Relaxed point defects in HgCd4Te5 (R3m)

Each is one defect in a periodic cell, named by the atoms that it adds and removes. Nearby atoms may have rearranged, and its site needn't be the most stable one. Unless it was free, the lattice is the bulk crystal's, which may come from another functional.

One Cd vacancy (Cd63Hg16Te80, charge -2), relaxed in r2SCAN+rVV10:
159
Lattice="-18.4414 0 0 -9.2207 -15.9707 0 -9.2207 5.3236 18.8117" pbc="T T T"
Te -25.349 -11.97 2.81
Te -20.727 -11.968 2.762
Te -16.152 -11.967 2.758
Te -11.526 -11.972 2.81
Te -23.039 -7.989 2.795
Te -18.437 -8.004 2.762
Te -13.833 -7.987 2.797
Te -9.215 -7.983 2.816
Te -20.745 -3.998 2.805
Te -16.133 -3.997 2.807
Te -11.523 -3.989 2.816
Te -6.91 -3.989 2.816
Te -18.439 0.002 2.822
Te -13.822 0.004 2.809
Te -9.218 0.01 2.792
Te -4.613 0.002 2.806
Cd -27.66 -13.301 3.747
Cd -23.03 -13.295 3.72
Cd -18.44 -13.296 3.729
Cd -13.853 -13.296 3.715
Cd -20.732 -9.323 3.729
Cd -16.145 -9.324 3.729
Cd -23.048 -5.336 3.75
Cd -18.441 -5.348 3.716
Cd -20.751 -1.335 3.745
Cd -16.128 -1.334 3.746
Cd -25.341 -9.308 3.752
Cd -11.532 -9.31 3.751
Cd -13.831 -5.333 3.75
Cd -9.218 -5.321 3.761
Cd -11.514 -1.321 3.75
Cd -6.925 -1.322 3.752
Te -27.658 -13.295 6.584
Te -23.039 -13.297 6.559
Te -18.44 -13.305 6.563
Te -13.838 -13.302 6.554
Te -25.353 -9.307 6.583
Te -20.742 -9.313 6.563
Te -16.137 -9.316 6.562
Te -11.527 -9.31 6.583
Te -23.056 -5.327 6.581
Te -18.443 -5.333 6.554
Te -13.83 -5.322 6.582
Te -9.222 -5.321 6.591
Te -20.754 -1.334 6.582
Te -16.126 -1.332 6.583
Te -11.521 -1.329 6.582
Te -6.92 -1.331 6.583
Cd -23.047 -10.641 7.529
Cd -18.442 -10.647 7.514
Cd -13.835 -10.647 7.528
Cd -20.748 -6.656 7.528
Cd -16.14 -6.657 7.526
Cd -23.062 -2.668 7.55
Cd -18.441 -2.669 7.509
Cd -20.751 1.336 7.51
Cd -16.127 1.338 7.513
Cd -11.524 1.334 7.529
Cd -6.917 1.335 7.527
Cd -27.661 -10.632 7.552
Cd -25.362 -6.652 7.574
Cd -11.527 -6.652 7.569
Cd -13.822 -2.665 7.552
Cd -9.223 -2.663 7.575
Te -23.058 -10.636 10.349
Te -18.446 -10.643 10.339
Te -13.83 -10.636 10.349
Te -16.13 -6.651 10.347
Te -20.759 -6.65 10.349
Te -18.442 -2.661 10.336
Te -20.751 1.337 10.338
Te -16.135 1.334 10.339
Te -11.522 1.323 10.35
Te -6.923 1.326 10.349
Te -27.663 -10.612 10.374
Te -25.388 -6.636 10.386
Te -11.498 -6.637 10.381
Te -23.077 -2.673 10.372
Te -13.802 -2.678 10.373
Te -9.219 -2.696 10.389
Cd -29.96 -11.972 11.294
Cd -25.372 -11.975 11.295
Cd -20.759 -11.983 11.284
Cd -16.135 -11.979 11.284
Cd -23.088 -7.965 11.316
Cd -18.446 -7.973 11.284
Cd -13.802 -7.963 11.316
Cd -20.755 -3.98 11.295
Cd -16.132 -3.98 11.292
Cd -23.051 -0.007 11.295
Cd -18.445 0.002 11.279
Cd -13.839 -0.012 11.295
Cd -9.223 -0.038 11.318
Cd -27.668 -7.983 11.478
Cd -25.355 -3.993 11.474
Cd -11.528 -3.996 11.475
Te -25.358 -11.953 14.113
Te -16.137 -11.974 14.11
Te -29.959 -11.944 14.113
Te -32.237 -7.958 14.13
Te -23.092 -7.96 14.129
Te -18.443 -7.984 14.11
Te -20.76 -3.992 14.113
Te -16.116 -3.997 14.111
Te -27.664 -0.047 14.133
Te -23.061 -0.005 14.114
Te -18.436 0.004 14.1
Te -13.811 -0.017 14.113
Te -11.524 3.994 14.111
Te -27.665 -7.663 14.232
Te -29.696 -4.156 14.229
Te -25.61 -4.134 14.231
Cd -20.786 -9.296 15.029
Cd -16.103 -9.295 15.031
Cd -29.824 -9.236 14.97
Cd -25.512 -9.245 14.963
Cd -18.441 -5.312 15.04
Cd -23.178 -5.229 14.971
Cd -13.701 -5.225 14.968
Cd -25.337 -1.481 14.972
Cd -11.541 -1.502 14.97
Cd -20.748 -1.328 15.034
Cd -16.129 -1.333 15.033
Cd -9.221 2.619 15.03
Cd -23.038 2.665 15.037
Cd -18.442 2.673 15.03
Cd -13.841 2.654 15.037
Te -27.663 -5.321 17.414
Te -29.958 -9.251 17.824
Te -25.368 -9.254 17.817
Te -32.218 -5.344 17.824
Te -23.107 -5.341 17.824
Te -29.92 -1.37 17.824
Te -25.402 -1.368 17.826
Te -34.569 -9.308 17.864
Te -20.76 -9.309 17.862
Te -18.439 -5.327 17.865
Te -20.76 -1.337 17.858
Te -16.114 -1.341 17.859
Te -27.663 2.649 17.863
Te -23.054 2.667 17.862
Te -18.44 2.684 17.855
Te -13.829 2.662 17.862
Hg -27.665 -10.585 18.745
Hg -29.757 -6.532 18.735
Hg -25.572 -6.536 18.73
Hg -27.663 -2.909 18.738
Hg -32.221 -10.619 18.77
Hg -23.114 -10.624 18.768
Hg -18.447 -10.649 18.779
Hg -34.527 -6.621 18.773
Hg -20.802 -6.623 18.771
Hg -32.218 -2.696 18.75
Hg -23.106 -2.691 18.752
Hg -18.441 -2.655 18.785
Hg -25.357 1.269 18.769
Hg -20.741 1.328 18.785
Hg -16.148 1.324 18.785
Hg -11.535 1.265 18.767
